Relaxed structures from a DFT study of the reaction Si-O + H2 → Si-H + H-O of one molecule with one Si-O bond in amorphous SiO2 with one OH group to six Si (modelled as Si36O75H6)

They can include metastable forms, forms that only their symmetry keeps from distorting, and reference structures, such as a clean host or a free molecule. Many lattices were held, and may come from another functional. Learned potentials proposed many of the starting structures, and made any amorphous part.

A cell of the film with the gas or its products, at a minimum along the reaction's path (8 H, 75 O and 36 Si atoms), relaxed in r2SCAN+rVV10:
119
Lattice="12.1212 -0.1404 -0.359 -0.1419 11.7578 -0.3131 -0.3611 -0.3112 11.8695" pbc="T T T"
O 9.309 9.683 -0.255
O 7.948 0.892 -0.176
O 0.403 0.104 0.027
Si 7.541 4.408 0.08
Si 1.931 0.607 0.174
O 10.47 1.523 0.161
O 7.901 5.948 0.416
O 8.669 3.361 0.559
Si 8.974 1.774 0.71
O 1.819 2.125 0.705
Si 2.156 3.694 0.663
O 6.134 4 0.712
O 2.517 11.367 0.91
H 4.908 10.253 1.011
O 3.622 7.387 1.069
H 4.434 9.714 1.177
O 3.63 3.847 1.262
Si 9.715 9.337 1.27
O 11.325 9.353 1.402
O 1.164 4.639 1.525
O 9.291 7.825 1.642
Si 7.992 6.88 1.754
Si 5.066 4.118 1.89
O 6.748 7.935 1.909
O 8.899 1.298 2.245
O 0.365 7.11 2.171
O 9.029 10.424 2.243
Si 2.127 10.943 2.436
O 5.054 5.612 2.496
Si 3.957 6.808 2.546
O 1.631 9.402 2.599
Si 1.107 5.768 2.689
Si 0.203 8.634 2.694
O 5.489 3.002 2.954
O 8.105 5.813 2.965
O 1.064 0.18 3.137
O 2.595 6.211 3.182
Si 6.114 8.638 3.231
O 5.902 10.235 3.165
Si 9.278 0.114 3.297
O 3.387 11.109 3.405
O 4.647 7.958 3.454
O 10.799 0.274 3.823
O 11.711 8.448 3.837
O 0.288 5.158 3.936
H 7.923 6.053 3.881
O 0.299 2.52 4.045
Si 4.847 11.086 4.061
O 3.328 2.297 4.214
Si 0.197 0.923 4.256
Si 4.947 2.327 4.301
O 5.595 0.839 4.383
O 7.146 8.397 4.448
H 7.43 0.539 4.509
O 8.332 0.184 4.593
Si 0.144 3.883 4.899
H 2.851 2.236 5.053
O 10.797 3.712 5.239
Si 11.165 8.644 5.337
O 9.573 8.996 5.363
O 5.484 3.178 5.555
O 4.714 10.491 5.556
O 0.837 0.556 5.704
Si 8.057 8.577 5.756
O 1.297 3.975 6.037
H 5.522 10.313 6.061
O 11.399 7.294 6.198
O 8.029 7.097 6.396
O -0.093 9.96 6.375
Si 0.398 11.446 6.723
Si 10.37 3.978 6.774
O 7.365 9.636 6.801
O 8.919 4.679 6.878
Si 4.871 3.622 6.973
O 3.387 2.926 7.107
O 4.748 5.226 7.112
O 11.512 4.965 7.404
O 11.477 0.247 7.532
Si 1.91 3.529 7.461
H 5.483 5.7 7.539
O 10.389 2.626 7.647
Si 8.49 6.096 7.566
Si 11.327 6.553 7.637
O 1.752 11.465 7.611
O 5.865 3.032 8.109
Si 11.593 1.709 8.211
O 0.918 2.457 8.162
O 9.83 6.702 8.267
Si 7.25 9.757 8.427
O 2.181 4.698 8.543
O 7.222 5.938 8.544
O 3.619 10.233 8.916
O 7.092 11.31 8.915
O 0.313 7.251 9.01
O 5.917 8.979 8.953
O 8.578 9.06 9.042
Si 2.151 10.872 9.056
H 7.215 5.257 9.248
O 1.039 9.754 9.396
Si 5.634 3.037 9.7
O 11.447 1.555 9.809
O 9.912 11.074 9.838
Si 4.729 9.578 9.891
O 4.21 3.722 10.018
Si 2.842 4.597 10.013
Si 0.415 8.451 10.092
O 5.671 1.514 10.222
O 11.023 8.65 10.191
Si 9.654 9.51 10.168
O 6.882 3.912 10.342
O 3.175 6.076 10.523
O 2.291 0.207 10.583
Si 6.518 0.182 10.563
O 4.034 8.466 10.809
O 5.382 10.773 10.795
Si 10.93 0.455 10.877
O 1.774 3.889 10.999
O 1.433 7.965 11.262
Si 2.963 7.408 11.393

A cell of the film with the gas or its products, at a minimum along the reaction's path (8 H, 75 O and 36 Si atoms), relaxed in r2SCAN+rVV10:
119
Lattice="12.1212 -0.1404 -0.359 -0.1419 11.7578 -0.3131 -0.3611 -0.3112 11.8695" pbc="T T T"
H 5.963 8.77 -0.164
H 3.494 8.995 -0.159
O 9.201 9.678 -0.166
Si 2.926 7.658 -0.143
Si 7.633 4.553 0.073
O 0.462 0.125 0.18
O 10.549 1.602 0.23
Si 1.998 0.629 0.259
O 8.058 6.075 0.417
O 8.734 3.468 0.531
Si 9.028 1.879 0.686
O 1.875 2.178 0.666
Si 2.274 3.729 0.728
O 6.234 4.237 0.771
O 2.609 11.479 1.062
O 3.78 3.747 1.261
O 3.3 6.977 1.279
Si 9.706 9.383 1.345
O 11.315 9.258 1.396
O 1.304 4.604 1.68
Si 7.947 6.94 1.789
O 6.608 7.907 1.814
Si 5.169 4.111 1.947
O 9.19 7.95 1.874
O 8.894 1.392 2.219
O 0.375 7.043 2.322
O 9.147 10.56 2.278
O 1.662 9.379 2.459
Si 2.084 10.949 2.506
O 4.971 5.496 2.748
Si 0.249 8.611 2.692
Si 3.831 6.643 2.777
O 5.687 2.952 2.931
Si 1.089 5.691 2.861
O 5.619 10.191 2.882
O 7.967 5.844 2.975
Si 5.976 8.634 3.137
O 0.955 0.103 3.221
Si 9.283 0.251 3.319
O 4.57 7.895 3.489
O 2.51 6.113 3.552
O 3.232 11.096 3.614
H 7.77 6.044 3.898
O 10.751 0.467 3.969
O 3.384 2.374 3.956
O 0.138 5.01 3.969
Si 4.783 11.042 4.002
Si 4.979 2.303 4.222
O -0.206 8.739 4.244
O 5.545 0.784 4.306
O 7.09 8.578 4.306
H 7.338 0.585 4.418
Si 0.212 0.83 4.447
O 0.529 2.419 4.41
O 8.248 0.268 4.547
H 2.733 2.359 4.668
Si 0.142 3.847 5.072
O 9.612 8.833 5.136
Si 11.201 8.555 5.32
O 10.789 3.599 5.383
O 5.438 3.081 5.546
O 4.885 10.38 5.468
Si 8.079 8.588 5.577
O 0.851 0.223 5.812
H 5.738 10.295 5.915
O 11.435 7.128 6.055
O 1.271 4.192 6.181
O 7.916 7.082 6.167
O -0.263 9.805 6.646
O 7.635 9.759 6.631
O 4.659 5.323 6.776
Si 4.826 3.719 6.888
Si 10.298 3.929 6.892
O 8.851 4.665 6.9
Si 0.393 11.25 6.907
O 3.367 3.015 7.149
H 5.3 5.872 7.254
Si 8.396 6.158 7.412
O 11.393 4.95 7.54
O 11.55 0.238 7.64
Si 1.914 3.639 7.555
Si 11.253 6.558 7.567
O 10.361 2.589 7.79
O 1.734 11.119 7.821
O 9.723 6.855 8.047
O 5.863 3.35 8.075
O 0.922 2.521 8.196
Si 7.353 10.013 8.217
Si 11.634 1.711 8.295
O 7.131 6.11 8.404
O 5.888 9.38 8.472
O 2.199 4.798 8.642
O 7.406 -0.18 9.032
O 0.184 7.312 8.957
O 8.468 9.221 9.081
H 7.153 5.53 9.189
O 3.495 9.779 9.34
Si 2.12 10.614 9.318
Si 5.69 3.287 9.67
O 0.941 9.647 9.827
Si 5.023 9.607 9.828
O 11.547 1.527 9.893
O 9.96 11.075 9.995
O 5.782 1.737 10.108
O 4.293 3.985 10.079
Si 2.887 4.806 10.104
Si 0.187 8.294 10.242
O 10.784 8.52 10.236
Si 9.536 9.535 10.25
O 6.95 4.115 10.339
Si 6.652 0.402 10.38
O 3.118 6.334 10.575
O 5.511 10.983 10.556
O 2.347 0.105 10.679
O 5.316 8.345 10.79
Si 11.005 0.464 10.989
O 1.87 4.059 11.117
O 0.954 7.555 11.466
O 7.687 0.737 11.57

A cell of the film after the reaction (8 H, 75 O and 36 Si atoms), relaxed in r2SCAN+rVV10:
119
Lattice="12.1212 -0.1404 -0.359 -0.1419 11.7578 -0.3131 -0.3611 -0.3112 11.8695" pbc="T T T"
H 3.733 8.972 -0.206
O 9.224 9.623 -0.17
Si 3.038 7.693 -0.122
O 0.47 0.089 0.133
Si 7.589 4.474 0.148
Si 1.993 0.636 0.214
O 10.527 1.528 0.255
O 7.942 6.01 0.488
O 1.809 2.179 0.624
O 8.76 3.445 0.561
Si 9.002 1.842 0.678
Si 2.217 3.723 0.748
O 6.224 4.034 0.85
O 2.617 11.516 1.028
O 3.716 3.704 1.304
O 3.377 7.013 1.313
Si 9.681 9.325 1.354
O 11.292 9.259 1.445
O 1.248 4.576 1.717
O 9.207 7.866 1.844
Si 7.937 6.886 1.858
Si 5.118 3.996 2.001
O 6.625 7.854 1.963
O 8.809 1.31 2.187
O 0.405 7.052 2.308
O 9.053 10.474 2.282
O 1.66 9.419 2.4
Si 2.072 10.99 2.468
Si 0.278 8.62 2.683
O 4.981 5.415 2.759
Si 3.867 6.594 2.804
Si 1.079 5.692 2.88
O 5.559 2.816 3
O 8.031 5.777 3.034
O 5.603 10.131 3.078
O 0.951 0.16 3.178
Si 9.218 0.183 3.292
Si 5.99 8.575 3.272
O 2.523 6.07 3.541
O 4.601 7.791 3.612
O 3.206 11.118 3.585
O 10.708 0.397 3.885
O 0.122 5.069 4.017
H 7.903 5.982 3.966
Si 4.697 10.972 4.143
O 3.327 2.303 4.194
O -0.092 8.73 4.258
Si 0.149 0.856 4.386
Si 4.938 2.217 4.356
O 0.362 2.459 4.369
O 7.104 8.519 4.442
H 7.298 0.486 4.47
O 5.501 0.701 4.528
O 8.234 0.241 4.555
H 2.768 2.247 4.979
Si 0.08 3.878 5.091
O 9.683 8.55 5.079
Si 11.288 8.501 5.315
O 10.733 3.71 5.438
O 5.472 3.058 5.62
Si 8.171 8.568 5.641
O 4.577 10.263 5.577
O 0.782 0.278 5.769
O 11.681 7.134 6.099
O 1.238 4.132 6.199
O 11.775 9.717 6.257
H 5.205 10.179 6.307
O 7.835 7.184 6.44
H 5.062 6.003 6.507
O 4.387 5.32 6.584
O 8.005 9.883 6.588
Si 4.759 3.773 6.872
Si 0.309 11.307 6.86
Si 10.294 4.009 6.969
O 8.866 4.781 7.068
O 3.347 2.998 7.192
O 11.464 0.286 7.601
Si 1.885 3.622 7.588
O 11.437 4.978 7.611
Si 8.483 6.281 7.62
Si 11.4 6.592 7.603
O 10.336 2.65 7.835
O 1.655 11.21 7.767
O 9.882 7.003 8.022
O 5.803 3.621 8.098
O 5.954 9.626 8.095
Si 7.51 10.144 8.102
O 0.897 2.516 8.248
Si 11.587 1.731 8.312
O 2.197 4.785 8.668
O 7.406 6.246 8.819
O 7.571 -0.071 8.958
O 0.315 7.29 9.04
O 8.41 9.234 9.111
O 3.524 9.905 9.102
Si 2.122 10.688 9.23
H 7.342 5.461 9.399
Si 5.067 9.66 9.479
Si 5.649 3.318 9.669
O 0.999 9.68 9.777
O 11.499 1.515 9.904
O 5.786 1.729 9.927
H 6.003 7.676 9.867
O 9.945 11.049 9.986
Si 2.861 4.794 10.143
O 4.238 3.922 10.166
O 10.84 8.543 10.217
Si 9.542 9.505 10.247
Si 6.696 0.43 10.264
Si 0.267 8.341 10.27
O 5.34 8.272 10.25
O 5.587 10.945 10.339
O 6.907 4.075 10.41
O 2.364 0.139 10.637
O 3.14 6.315 10.604
Si 10.989 0.431 10.99
O 1.815 4.096 11.157
O 7.639 0.782 11.518
O 1.073 7.69 11.52

A cell of the film after the gas was taken out (6 H, 75 O and 36 Si atoms), relaxed in r2SCAN+rVV10:
117
Lattice="12.1212 -0.1404 -0.359 -0.1419 11.7578 -0.3131 -0.3611 -0.3112 11.8695" pbc="T T T"
O 7.966 0.896 -0.185
O 9.277 9.664 -0.225
O 0.42 0.087 0.055
Si 7.58 4.423 0.073
Si 1.948 0.599 0.183
O 10.488 1.508 0.188
O 7.967 5.948 0.435
O 8.69 3.357 0.552
Si 8.986 1.77 0.715
O 1.826 2.13 0.674
Si 2.194 3.694 0.681
O 6.161 4.037 0.698
O 2.545 11.37 0.93
O 3.543 7.344 1.122
O 3.672 3.778 1.282
Si 9.718 9.331 1.293
O 11.331 9.325 1.374
O 1.206 4.62 1.569
O 9.291 7.833 1.714
Si 8.006 6.866 1.782
Si 5.104 4.115 1.887
O 6.734 7.887 1.894
O 0.374 7.089 2.2
O 8.893 1.302 2.253
O 9.068 10.434 2.266
Si 2.096 10.941 2.441
O 5.042 5.599 2.501
Si 3.936 6.779 2.59
O 1.623 9.393 2.591
Si 1.113 5.749 2.73
Si 0.198 8.622 2.691
O 5.741 10.201 2.897
O 5.578 3.029 2.961
O 8.102 5.801 2.995
O 1.009 0.16 3.119
Si 6.077 8.643 3.171
Si 9.274 0.126 3.314
O 2.59 6.184 3.259
O 4.653 7.916 3.49
O 3.314 11.13 3.459
O 11.682 8.48 3.824
O 10.778 0.324 3.876
H 7.946 6.029 3.919
Si 4.836 11.062 3.945
O 0.266 5.143 3.96
O 3.365 2.325 4.137
O 0.346 2.514 4.07
O 5.605 0.805 4.257
Si 0.195 0.919 4.271
Si 4.983 2.304 4.258
O 7.126 8.581 4.4
H 7.396 0.542 4.473
O 8.286 0.161 4.581
Si 0.157 3.869 4.929
H 2.856 2.23 4.952
O 10.811 3.661 5.265
Si 11.152 8.655 5.333
O 9.558 9.005 5.394
O 4.846 10.435 5.431
O 5.51 3.059 5.572
O 0.863 0.533 5.701
Si 8.025 8.589 5.729
H 5.672 10.308 5.92
O 1.306 3.989 6.068
O 7.99 7.049 6.236
O 11.419 7.293 6.164
O -0.105 9.963 6.38
Si 0.414 11.44 6.728
Si 10.365 3.962 6.788
O 8.905 4.655 6.846
O 7.319 9.561 6.85
Si 4.879 3.598 6.947
O 4.748 5.207 6.975
O 3.394 2.916 7.123
O 11.484 4.976 7.41
H 5.461 5.706 7.41
O 11.503 0.261 7.533
Si 1.93 3.539 7.488
Si 8.454 6.098 7.458
Si 11.299 6.569 7.608
O 1.77 11.432 7.618
O 10.395 2.63 7.692
O 5.88 3.087 8.113
Si 11.609 1.712 8.236
O 0.932 2.477 8.198
O 9.774 6.747 8.161
O 7.177 5.973 8.433
Si 7.21 9.729 8.476
O 2.21 4.718 8.561
O 7.057 11.296 8.924
O 0.261 7.255 9.014
O 3.572 10.135 8.985
O 5.897 8.968 9.075
O 8.553 9.055 9.079
Si 2.129 10.835 9.074
H 7.19 5.339 9.178
O 0.965 9.765 9.4
Si 5.665 3.092 9.704
O 11.463 1.53 9.831
O 9.916 11.056 9.874
O 4.251 3.793 10.035
Si 2.879 4.661 10.031
Si 4.71 9.596 10.002
Si 0.378 8.446 10.105
O 5.704 1.567 10.221
O 10.989 8.62 10.228
Si 9.63 9.496 10.202
O 6.923 3.961 10.333
O 3.208 6.16 10.509
O 2.294 0.182 10.588
Si 6.51 0.212 10.569
O 5.339 10.852 10.828
Si 10.945 0.435 10.904
O 1.826 3.96 11.04
O 4.045 8.556 11.033
O 1.42 7.979 11.261
Si 2.952 7.441 11.454
